Relaxed structures from a DFT study of C on Si's site in Si (Fd-3m)

They can include metastable forms and reference structures, such as a clean host or a free molecule. Learned potentials proposed many of the starting structures, and made any amorphous part.

A periodic cell (CSi255), relaxed in HSE06:
256
Lattice="-10.8781 10.8781 10.8781 10.8781 -10.8781 10.8781 10.8781 10.8781 -10.8781" pbc="T T T"
Si 9.518 9.518 -9.519
Si 8.158 10.878 -8.158
Si 6.798 9.517 -6.798
Si 12.233 9.514 -6.799
Si 8.155 8.154 -5.438
Si 5.45 10.879 -5.428
Si 14.955 4.099 -4.059
Si 6.793 6.789 -4.085
Si 12.235 6.799 -4.077
Si 4.08 9.517 -4.079
Si 9.518 9.516 -4.077
Si 6.818 12.236 -4.059
Si 4.081 14.96 -4.08
Si 16.318 2.724 -2.716
Si 8.155 5.436 -2.723
Si 13.597 5.471 -2.688
Si 5.439 8.154 -2.723
Si 10.877 8.158 -2.717
Si 2.719 10.878 -2.719
Si 8.19 10.878 -2.688
Si 5.443 13.599 -2.716
Si 14.958 1.361 -1.36
Si 6.793 4.074 -1.369
Si 12.235 4.082 -1.359
Si 4.077 6.779 -1.379
Si 9.515 6.796 -1.362
Si 1.358 9.518 -1.36
Si 6.801 9.516 -1.359
Si 12.234 9.515 -1.352
Si 4.08 12.239 -1.36
Si 0 0.001 -0.001
Si 5.438 -0.001 -0.001
Si 2.718 2.719 -0.001
Si 8.155 2.72 -0.004
Si 13.596 2.721 0.001
Si 5.44 5.436 -0.004
Si 10.877 5.441 -0.001
Si 2.72 8.148 -0.011
Si 8.16 8.158 -0.001
Si -0.002 10.879 0.001
Si 5.44 10.877 0.001
Si 2.718 13.609 -0.011
Si 9.518 -1.361 1.359
Si 1.355 1.365 1.361
Si 6.798 1.361 1.359
Si 12.233 1.359 1.355
Si 17.677 1.361 1.359
Si 4.08 4.079 1.359
Si 9.518 4.082 1.358
Si 14.954 4.084 1.363
Si 1.358 6.799 1.359
Si 6.801 6.799 1.358
Si 12.235 6.807 1.357
Si -1.365 9.522 1.363
Si 4.078 9.514 1.355
Si 9.526 9.516 1.357
Si 1.36 12.243 1.355
Si 6.803 12.235 1.363
Si 4.08 14.958 1.359
Si 1.358 17.677 1.359
Si 10.878 -2.721 2.721
Si 16.316 -2.721 2.719
Si 2.719 0 2.72
Si 8.158 0 2.72
Si 13.597 0 2.72
Si -0.011 2.73 2.719
Si 5.449 2.73 2.721
Si 10.878 2.721 2.719
Si 16.316 2.721 2.721
Si 2.719 5.439 2.72
Si 13.597 5.45 2.72
Si 8.19 5.471 2.719
Si -0.002 8.159 2.721
Si 5.44 8.159 2.719
Si 10.954 8.235 2.712
Si 2.719 10.878 2.72
Si 8.169 10.878 2.72
Si -0.002 13.597 2.719
Si 5.44 13.597 2.721
Si 2.719 16.317 2.72
Si -0.011 19.026 2.721
Si 4.08 -4.079 4.081
Si 9.518 -4.082 4.082
Si 6.798 -1.361 4.081
Si 12.233 -1.359 4.084
Si -1.36 1.361 4.081
Si 4.084 1.365 4.079
Si 9.518 1.361 4.08
Si 14.962 1.359 4.084
Si -4.08 4.082 4.082
Si 1.359 4.079 4.081
Si 6.818 4.099 4.078
Si 12.241 4.084 4.076
Si -1.363 6.799 4.082
Si 4.08 6.799 4.08
Si 9.57 6.851 4.072
Si 1.36 9.514 4.084
Si 6.803 9.522 4.076
Si -1.365 12.235 4.076
Si 4.078 12.243 4.084
Si 1.358 14.958 4.08
Si -1.38 17.657 4.078
Si 5.439 -5.436 5.444
Si 10.877 -5.441 5.44
Si 2.718 -2.719 5.441
Si 8.155 -2.72 5.444
Si 13.596 -2.721 5.439
Si 0 -0.001 5.441
Si 5.438 0.001 5.441
Si -2.716 2.72 5.444
Si 2.72 2.719 5.441
Si 8.162 2.724 5.44
Si 13.598 2.721 5.439
Si -5.439 5.441 5.44
Si -0.001 5.436 5.444
Si 5.443 5.443 5.44
Si 10.885 5.453 5.432
Si -2.722 8.158 5.44
Si 8.172 8.166 5.432
Si -0.002 10.877 5.439
Si 5.44 10.879 5.439
Si -2.734 13.59 5.432
Si -0.005 16.314 5.44
Si 10.867 -0.001 5.45
Si 2.718 8.148 5.45
Si 2.72 13.609 5.45
Si 12.245 6.851 6.747
Si 9.57 9.526 6.747
Si -4.132 12.23 6.747
Si 9.515 -6.796 6.802
Si 6.793 -4.073 6.809
Si 12.235 -4.082 6.799
Si 4.076 -1.357 6.804
Si 9.498 -1.358 6.819
Si 1.362 1.357 6.804
Si 6.798 1.362 6.802
Si 12.237 1.361 6.799
Si -1.354 4.074 6.809
Si 4.081 4.079 6.802
Si 9.524 4.089 6.793
Si -4.077 6.796 6.802
Si 1.361 6.779 6.819
Si 6.808 6.805 6.793
Si -1.363 9.516 6.799
Si 4.08 9.518 6.799
Si 1.358 12.239 6.799
Si 6.801 12.24 6.799
Si -1.37 14.952 6.793
Si 13.597 -5.471 8.127
Si 13.598 5.47 8.128
Si 10.885 8.166 8.145
Si -2.752 10.878 8.127
Si 8.19 10.879 8.128
Si -5.447 13.59 8.145
Si 10.877 -8.158 8.157
Si 8.155 -5.436 8.162
Si 5.431 -2.712 8.173
Si 10.873 -2.72 8.162
Si 2.719 0 8.169
Si 8.126 0 8.191
Si 0.007 2.712 8.173
Si 5.439 2.72 8.161
Si 10.877 2.724 8.155
Si -2.717 5.436 8.162
Si 2.719 5.407 8.191
Si 8.161 5.442 8.156
Si -5.439 8.158 8.157
Si -0.001 8.154 8.162
Si 5.443 8.158 8.155
Si 2.719 10.878 8.159
Si -0.005 13.599 8.155
Si 9.518 -9.516 9.516
Si 6.793 -6.789 9.524
Si 12.235 -6.799 9.516
Si 9.508 -4.073 9.524
Si 4.082 1.363 9.526
Si 9.515 1.362 9.519
Si -4.07 4.074 9.524
Si 6.801 4.082 9.516
Si 12.239 4.099 9.499
Si -6.797 6.799 9.516
Si -1.354 6.789 9.525
Si 4.081 6.796 9.519
Si 9.524 6.805 9.509
Si -9.516 9.522 9.514
Si -4.08 9.516 9.516
Si 1.358 9.517 9.519
Si 6.818 9.52 9.499
Si -6.802 12.235 9.514
Si -1.38 12.236 9.499
Si 4.071 -4.027 9.571
Si 6.746 -1.352 9.571
Si -1.308 1.352 9.571
Si 1.367 4.027 9.571
Si 8.155 -8.154 10.878
Si 5.431 -5.425 10.886
Si 10.873 -5.436 10.878
Si 8.144 -2.712 10.886
Si -2.706 2.712 10.886
Si 8.156 2.72 10.878
Si -5.435 5.436 10.878
Si 0.007 5.425 10.886
Si 5.439 5.437 10.878
Si 10.877 5.443 10.874
Si -8.158 8.159 10.877
Si -2.717 8.154 10.878
Si 2.72 8.157 10.879
Si 8.162 8.158 10.874
Si -0.011 10.879 10.867
Si 5.449 10.877 10.868
Si 2.711 -2.643 10.955
Si 0.076 -0.007 10.955
Si 5.362 0.008 10.955
Si 2.727 2.643 10.955
Si 9.498 -6.779 12.24
Si 6.746 -4.027 12.246
Si 6.791 1.363 12.235
Si -1.308 4.027 12.246
Si 4.082 4.072 12.235
Si 9.515 4.079 12.236
Si -4.06 6.779 12.24
Si 1.362 6.794 12.241
Si 6.798 6.796 12.236
Si -6.794 9.514 12.239
Si 4.084 9.519 12.233
Si 3.877 -1.158 12.44
Si 1.561 1.158 12.44
Si 8.127 -5.408 13.598
Si 5.362 -2.643 13.605
C 2.719 0 13.598
Si 8.148 0 13.598
Si 0.076 2.643 13.605
Si 5.362 2.643 13.59
Si -2.688 5.408 13.598
Si 2.719 5.429 13.598
Si 8.126 5.407 13.598
Si -5.429 8.148 13.597
Si 1.561 -1.159 14.756
Si 3.877 1.158 14.756
Si 6.746 4.027 14.95
Si 4.082 -4.072 14.961
Si 6.791 -1.363 14.961
Si -1.352 1.363 14.961
Si -4.077 4.079 14.96
Si 1.356 4.072 14.961
Si 4.076 6.794 14.955
Si 2.727 -2.644 16.242
Si 0.075 0.007 16.242
Si 5.363 -0.007 16.241
Si 2.712 2.644 16.241
Si -2.718 2.72 16.318
Si 5.431 5.425 16.31
Si 4.071 4.027 17.625
Si 4.082 -1.363 17.669
Si 1.356 1.363 17.669
Si 2.719 0 19.027

A periodic cell (CSi255), relaxed in DD-r2SCAN (8.5% exact exchange):
256
Lattice="-10.8755 10.8755 10.8755 10.8755 -10.8755 10.8755 10.8755 10.8755 -10.8755" pbc="T T T"
Si 9.515 9.515 -9.517
Si 8.155 10.875 -8.156
Si 6.796 9.515 -6.796
Si 12.229 9.511 -6.797
Si 10.87 5.434 -5.436
Si 8.152 8.152 -5.436
Si 5.447 10.876 -5.427
Si 14.951 4.097 -4.059
Si 6.79 6.787 -4.083
Si 12.231 6.798 -4.075
Si 4.078 9.515 -4.078
Si 9.515 9.513 -4.075
Si 6.815 12.233 -4.059
Si 4.08 14.956 -4.078
Si 10.87 2.72 -2.722
Si 16.313 2.723 -2.715
Si 8.152 5.434 -2.722
Si 13.593 5.469 -2.688
Si 5.437 8.152 -2.722
Si 10.874 8.156 -2.716
Si 2.718 10.875 -2.718
Si 8.186 10.875 -2.688
Si 5.441 13.595 -2.715
Si 14.953 1.361 -1.359
Si 6.79 4.073 -1.369
Si 12.231 4.081 -1.358
Si 4.076 6.778 -1.378
Si 9.512 6.794 -1.362
Si 1.357 9.515 -1.359
Si 6.799 9.513 -1.358
Si 12.231 9.513 -1.351
Si 4.078 12.236 -1.359
Si -0.001 0.001 -0.001
Si 5.436 -0.001 -0.001
Si 2.717 2.718 -0.001
Si 8.152 2.72 -0.004
Si 13.592 2.72 0.001
Si 5.437 5.434 -0.004
Si 10.873 5.44 0
Si 2.719 8.146 -0.01
Si 8.158 8.156 0
Si -0.003 10.876 0.001
Si 5.438 10.875 0.001
Si 2.717 13.605 -0.01
Si 9.515 -1.361 1.359
Si 1.353 1.364 1.36
Si 6.796 1.36 1.359
Si 12.229 1.359 1.355
Si 17.671 1.361 1.359
Si 4.078 4.078 1.359
Si 9.515 4.081 1.358
Si 14.95 4.083 1.363
Si 1.357 6.797 1.359
Si 6.798 6.798 1.358
Si 12.231 6.805 1.357
Si -1.365 9.519 1.363
Si 4.077 9.511 1.355
Si 9.523 9.513 1.357
Si 1.359 12.24 1.355
Si 6.8 12.232 1.363
Si 4.078 14.954 1.359
Si 1.357 17.672 1.359
Si 10.875 -2.721 2.72
Si 16.312 -2.721 2.719
Si 2.718 0 2.719
Si 8.155 0 2.719
Si 13.593 0 2.719
Si -0.012 2.729 2.718
Si 5.447 2.729 2.72
Si 10.875 2.72 2.719
Si 16.312 2.72 2.72
Si 2.718 5.438 2.719
Si 13.593 5.448 2.72
Si 8.186 5.469 2.719
Si -0.003 8.157 2.72
Si 5.438 8.157 2.719
Si 10.949 8.231 2.712
Si 2.718 10.875 2.719
Si 8.166 10.875 2.719
Si -0.003 13.594 2.719
Si 5.438 13.594 2.72
Si 2.718 16.313 2.719
Si -0.012 19.021 2.72
Si 4.078 -4.079 4.08
Si 9.515 -4.081 4.081
Si 6.796 -1.36 4.08
Si 12.229 -1.359 4.084
Si -1.361 1.36 4.08
Si 4.082 1.364 4.078
Si 9.515 1.361 4.08
Si 14.957 1.359 4.084
Si -4.08 4.081 4.081
Si 1.357 4.078 4.08
Si 6.815 4.097 4.077
Si 12.237 4.083 4.076
Si -1.363 6.798 4.081
Si 4.078 6.797 4.08
Si 9.566 6.848 4.071
Si 1.359 9.511 4.084
Si 6.8 9.519 4.076
Si -1.365 12.232 4.076
Si 4.077 12.239 4.084
Si 1.357 14.954 4.08
Si -1.38 17.654 4.077
Si 5.437 -5.435 5.443
Si 10.873 -5.44 5.439
Si 2.717 -2.719 5.44
Si 8.152 -2.72 5.443
Si 13.592 -2.721 5.438
Si -0.001 -0.001 5.44
Si 5.436 0.001 5.44
Si 10.864 -0.001 5.449
Si -2.717 2.72 5.443
Si 2.718 2.718 5.44
Si 8.159 2.723 5.439
Si 13.594 2.72 5.438
Si -5.438 5.44 5.439
Si -0.002 5.434 5.443
Si 5.441 5.441 5.439
Si 10.882 5.451 5.431
Si 2.717 8.146 5.449
Si -2.722 8.156 5.439
Si 8.169 8.164 5.431
Si -0.003 10.875 5.438
Si 5.438 10.876 5.438
Si -2.734 13.587 5.431
Si 2.719 13.605 5.449
Si 12.242 6.848 6.747
Si 9.566 9.524 6.747
Si -4.13 12.227 6.747
Si 9.512 -6.794 6.801
Si 6.79 -4.073 6.807
Si 12.231 -4.081 6.797
Si 4.074 -1.356 6.802
Si 9.496 -1.358 6.817
Si 1.361 1.356 6.802
Si 6.795 1.362 6.8
Si 12.233 1.361 6.798
Si -1.355 4.073 6.807
Si 4.08 4.078 6.8
Si 9.521 4.088 6.792
Si -4.077 6.794 6.801
Si 1.36 6.778 6.817
Si 6.806 6.803 6.792
Si -1.363 9.513 6.797
Si 4.078 9.515 6.798
Si 1.357 12.236 6.798
Si 6.798 12.237 6.797
Si -1.37 14.948 6.792
Si 13.593 -5.469 8.126
Si 13.594 5.468 8.126
Si 10.882 8.164 8.144
Si -2.751 10.875 8.126
Si 8.186 10.876 8.126
Si -5.447 13.587 8.144
Si 10.873 -8.156 8.155
Si 8.152 -5.435 8.161
Si 5.429 -2.711 8.171
Si 10.87 -2.72 8.161
Si 2.718 0 8.167
Si 8.125 0.001 8.188
Si 0.006 2.711 8.171
Si 5.437 2.72 8.159
Si 10.873 2.724 8.154
Si -2.717 5.434 8.16
Si 2.718 5.407 8.188
Si 8.159 5.441 8.154
Si -5.438 8.156 8.155
Si -0.002 8.152 8.161
Si 5.441 8.156 8.154
Si 2.718 10.875 8.157
Si 9.515 -9.514 9.514
Si 6.79 -6.788 9.522
Si 12.231 -6.798 9.514
Si 9.505 -4.073 9.522
Si 4.08 1.362 9.524
Si 9.513 1.362 9.517
Si -4.07 4.072 9.522
Si 6.799 4.081 9.514
Si 12.235 4.097 9.498
Si -6.796 6.798 9.514
Si -1.355 6.787 9.522
Si 4.08 6.795 9.517
Si 9.521 6.803 9.507
Si -9.514 9.519 9.512
Si -4.08 9.514 9.514
Si 1.357 9.515 9.517
Si 6.815 9.518 9.498
Si -6.802 12.232 9.512
Si -1.38 12.233 9.498
Si 4.07 -4.027 9.568
Si 6.745 -1.352 9.567
Si -1.31 1.352 9.568
Si 1.366 4.027 9.567
Si 8.152 -8.152 10.875
Si 5.429 -5.424 10.884
Si 10.87 -5.434 10.875
Si 8.142 -2.711 10.884
Si -2.706 2.711 10.884
Si 8.153 2.72 10.875
Si -5.434 5.434 10.875
Si 0.006 5.424 10.884
Si 5.437 5.435 10.875
Si 10.873 5.441 10.871
Si -8.157 8.157 10.874
Si -2.717 8.152 10.875
Si 2.718 8.155 10.876
Si 8.159 8.156 10.871
Si -0.012 10.876 10.866
Si 5.447 10.875 10.865
Si 2.71 -2.644 10.951
Si 0.074 -0.007 10.951
Si 5.362 0.007 10.951
Si 2.725 2.644 10.951
Si 9.496 -6.778 12.237
Si 6.745 -4.027 12.243
Si 6.788 1.362 12.233
Si -1.31 4.027 12.243
Si 4.08 4.071 12.233
Si 9.513 4.078 12.233
Si -4.061 6.778 12.237
Si 1.361 6.793 12.239
Si 6.795 6.795 12.233
Si -6.794 9.511 12.236
Si 4.082 9.517 12.231
Si 3.878 -1.161 12.434
Si 1.557 1.161 12.434
Si 8.125 -5.407 13.595
Si 5.362 -2.644 13.602
C 2.718 0 13.595
Si 8.145 0 13.595
Si 0.073 2.644 13.602
Si 5.362 2.644 13.588
Si -2.689 5.407 13.595
Si 2.718 5.428 13.595
Si 8.125 5.407 13.594
Si -5.428 8.146 13.594
Si 1.557 -1.161 14.755
Si 3.879 1.161 14.756
Si 6.745 4.027 14.947
Si 4.08 -4.071 14.957
Si 6.788 -1.362 14.957
Si -1.353 1.362 14.957
Si -4.077 4.078 14.957
Si 1.355 4.071 14.957
Si 4.074 6.793 14.951
Si 2.725 -2.644 16.239
Si 0.074 0.007 16.239
Si 5.362 -0.007 16.239
Si 2.71 2.644 16.239
Si -2.718 2.72 16.315
Si 5.429 5.424 16.306
Si 4.07 4.027 17.622
Si 4.08 -1.362 17.666
Si 1.355 1.362 17.666
Si 2.718 0 19.023

A periodic cell (CSi255), relaxed in r2SCAN:
256
Lattice="-10.8885 10.8885 10.8885 10.8885 -10.8885 10.8885 10.8885 10.8885 -10.8885" pbc="T T T"
Si 9.526 9.526 -9.528
Si 8.165 10.888 -8.166
Si 6.804 9.526 -6.804
Si 12.244 9.523 -6.805
Si 10.883 5.441 -5.443
Si 8.162 8.162 -5.443
Si 5.454 10.889 -5.433
Si 14.969 4.102 -4.064
Si 6.798 6.796 -4.088
Si 12.246 6.806 -4.08
Si 4.083 9.526 -4.083
Si 9.527 9.525 -4.08
Si 6.823 12.248 -4.064
Si 4.085 14.974 -4.083
Si 10.883 2.723 -2.725
Si 16.332 2.727 -2.718
Si 8.162 5.441 -2.725
Si 13.609 5.475 -2.691
Si 5.444 8.162 -2.725
Si 10.886 8.166 -2.719
Si 2.721 10.888 -2.722
Si 8.196 10.888 -2.691
Si 5.448 13.611 -2.718
Si 14.971 1.362 -1.361
Si 6.798 4.077 -1.37
Si 12.246 4.086 -1.36
Si 4.081 6.786 -1.379
Si 9.523 6.802 -1.363
Si 1.359 9.526 -1.361
Si 6.807 9.525 -1.36
Si 12.246 9.525 -1.353
Si 4.083 12.25 -1.361
Si -0.001 0.001 -0.001
Si 5.443 -0.001 -0.001
Si 2.72 2.722 -0.001
Si 8.162 2.723 -0.004
Si 13.608 2.724 0.001
Si 5.444 5.441 -0.004
Si 10.886 5.446 0
Si 2.722 8.156 -0.01
Si 8.167 8.165 0
Si -0.003 10.889 0.001
Si 5.445 10.888 0.001
Si 2.72 13.621 -0.01
Si 9.526 -1.362 1.361
Si 1.355 1.366 1.362
Si 6.804 1.362 1.36
Si 12.244 1.36 1.357
Si 17.693 1.362 1.361
Si 4.083 4.083 1.36
Si 9.527 4.085 1.359
Si 14.967 4.087 1.365
Si 1.359 6.805 1.361
Si 6.807 6.806 1.359
Si 12.245 6.813 1.359
Si -1.367 9.53 1.365
Si 4.081 9.523 1.357
Si 9.534 9.524 1.359
Si 6.808 12.246 1.365
Si 1.36 12.254 1.357
Si 4.083 14.972 1.361
Si 1.359 17.693 1.36
Si 10.888 -2.724 2.723
Si 16.331 -2.724 2.722
Si 2.721 0 2.723
Si 8.165 0 2.723
Si 13.609 0 2.723
Si -0.012 2.733 2.722
Si 5.454 2.733 2.723
Si 10.888 2.724 2.722
Si 16.331 2.724 2.723
Si 2.721 5.444 2.723
Si 8.196 5.475 2.722
Si 13.609 5.454 2.723
Si -0.003 8.167 2.723
Si 5.445 8.167 2.722
Si 10.962 8.241 2.715
Si 2.721 10.888 2.723
Si 8.175 10.888 2.723
Si -0.003 13.61 2.722
Si 5.445 13.61 2.724
Si 2.721 16.333 2.723
Si -0.012 19.044 2.723
Si 4.083 -4.083 4.085
Si 9.527 -4.086 4.086
Si 6.804 -1.362 4.085
Si 12.244 -1.361 4.088
Si -1.362 1.362 4.085
Si 4.087 1.366 4.083
Si 9.526 1.362 4.085
Si 14.975 1.36 4.088
Si -4.085 4.086 4.086
Si 1.359 4.083 4.085
Si 6.823 4.102 4.082
Si 12.251 4.087 4.081
Si -1.365 6.806 4.086
Si 4.083 6.805 4.085
Si 9.577 6.856 4.076
Si 1.36 9.523 4.088
Si 6.808 9.53 4.081
Si -1.366 12.246 4.081
Si 4.081 12.254 4.089
Si 1.359 14.972 4.085
Si -1.381 17.675 4.082
Si 5.444 -5.441 5.449
Si 10.886 -5.447 5.446
Si 2.72 -2.722 5.446
Si 8.162 -2.723 5.449
Si 13.608 -2.724 5.444
Si -0.001 -0.001 5.446
Si 5.443 0.001 5.446
Si -2.72 2.723 5.449
Si 2.722 2.722 5.446
Si 8.168 2.727 5.446
Si 13.61 2.723 5.444
Si -5.445 5.446 5.446
Si -0.002 5.441 5.449
Si 5.448 5.448 5.446
Si 10.895 5.458 5.437
Si -2.726 8.165 5.445
Si 8.179 8.174 5.437
Si -0.003 10.888 5.444
Si 5.445 10.889 5.444
Si -2.737 13.603 5.437
Si 10.877 -0.001 5.455
Si 2.72 8.156 5.455
Si 2.722 13.621 5.456
Si 9.523 -6.802 6.809
Si 6.798 -4.078 6.816
Si 12.246 -4.086 6.805
Si 4.079 -1.358 6.81
Si 9.507 -1.36 6.825
Si 1.363 1.358 6.81
Si 6.803 1.364 6.808
Si 12.247 1.362 6.806
Si -1.357 4.077 6.815
Si 4.085 4.083 6.808
Si 9.532 4.093 6.8
Si -4.081 6.802 6.809
Si 1.361 6.786 6.825
Si 6.814 6.811 6.8
Si 12.256 6.856 6.755
Si -1.365 9.525 6.805
Si 4.083 9.527 6.806
Si 9.577 9.535 6.755
Si -4.135 12.242 6.755
Si 1.358 12.25 6.806
Si 6.806 12.252 6.805
Si -1.372 14.966 6.8
Si 13.609 -5.475 8.136
Si 13.61 5.475 8.136
Si -2.754 10.888 8.136
Si 8.196 10.889 8.136
Si 10.886 -8.166 8.165
Si 8.162 -5.441 8.17
Si 5.435 -2.715 8.18
Si 10.883 -2.723 8.17
Si 2.721 0 8.177
Si 8.135 0.001 8.197
Si 0.006 2.715 8.18
Si 5.444 2.723 8.169
Si 10.886 2.727 8.164
Si -2.72 5.441 8.17
Si 2.722 5.414 8.197
Si 8.169 5.448 8.163
Si -5.445 8.165 8.165
Si -0.002 8.162 8.17
Si 5.448 8.166 8.164
Si 10.895 8.174 8.153
Si 2.721 10.888 8.167
Si -5.453 13.603 8.153
Si 9.527 -9.525 9.526
Si 6.798 -6.796 9.534
Si 12.246 -6.806 9.525
Si 9.517 -4.078 9.534
Si 4.085 1.364 9.536
Si 9.524 1.364 9.529
Si -4.075 4.077 9.534
Si 6.807 4.086 9.525
Si 12.25 4.102 9.509
Si -6.804 6.806 9.526
Si -1.357 6.795 9.534
Si 4.085 6.803 9.528
Si 9.532 6.811 9.518
Si -9.525 9.53 9.524
Si -4.085 9.525 9.525
Si 1.359 9.526 9.528
Si 6.823 9.529 9.509
Si -6.81 12.246 9.524
Si -1.381 12.248 9.509
Si 4.074 -4.032 9.579
Si 6.753 -1.354 9.579
Si -1.311 1.353 9.579
Si 1.367 4.032 9.579
Si 8.162 -8.162 10.888
Si 5.435 -5.431 10.897
Si 10.883 -5.441 10.888
Si 8.152 -2.715 10.896
Si -2.71 2.714 10.897
Si 8.163 2.723 10.888
Si -5.441 5.441 10.888
Si 0.006 5.431 10.896
Si 5.444 5.442 10.888
Si 10.886 5.447 10.884
Si -8.167 8.166 10.887
Si -2.72 8.162 10.888
Si 2.722 8.165 10.889
Si 8.169 8.165 10.884
Si -0.012 10.889 10.878
Si 5.454 10.888 10.878
Si 2.713 -2.648 10.964
Si 0.073 -0.007 10.964
Si 5.369 0.007 10.963
Si 2.728 2.648 10.963
Si 6.796 1.364 12.247
Si 4.085 4.076 12.247
Si 9.524 4.082 12.248
Si 6.804 6.803 12.248
Si 4.087 9.528 12.245
Si 9.507 -6.786 12.251
Si 6.753 -4.032 12.257
Si -1.311 4.032 12.257
Si -4.065 6.786 12.251
Si 1.363 6.801 12.253
Si -6.802 9.523 12.25
Si 3.884 -1.163 12.448
Si 1.558 1.163 12.448
Si 8.135 -5.414 13.612
Si 5.369 -2.648 13.618
C 2.721 0 13.611
Si 8.155 0 13.611
Si 0.073 2.648 13.619
Si 5.369 2.648 13.604
Si -2.693 5.413 13.612
Si 2.721 5.434 13.611
Si 8.135 5.414 13.61
Si -5.435 8.156 13.61
Si 1.559 -1.163 14.774
Si 3.884 1.163 14.774
Si 4.085 -4.076 14.975
Si 6.797 -1.364 14.975
Si -1.355 1.364 14.975
Si 6.753 4.032 14.965
Si -4.082 4.083 14.975
Si 1.357 4.075 14.975
Si 4.079 6.801 14.969
Si 2.729 -2.648 16.259
Si 0.074 0.007 16.259
Si 5.369 -0.007 16.259
Si 2.714 2.648 16.259
Si -2.721 2.723 16.334
Si 5.436 5.431 16.326
Si 4.075 4.032 17.643
Si 4.085 -1.364 17.687
Si 1.357 1.364 17.687
Si 2.721 0 19.045
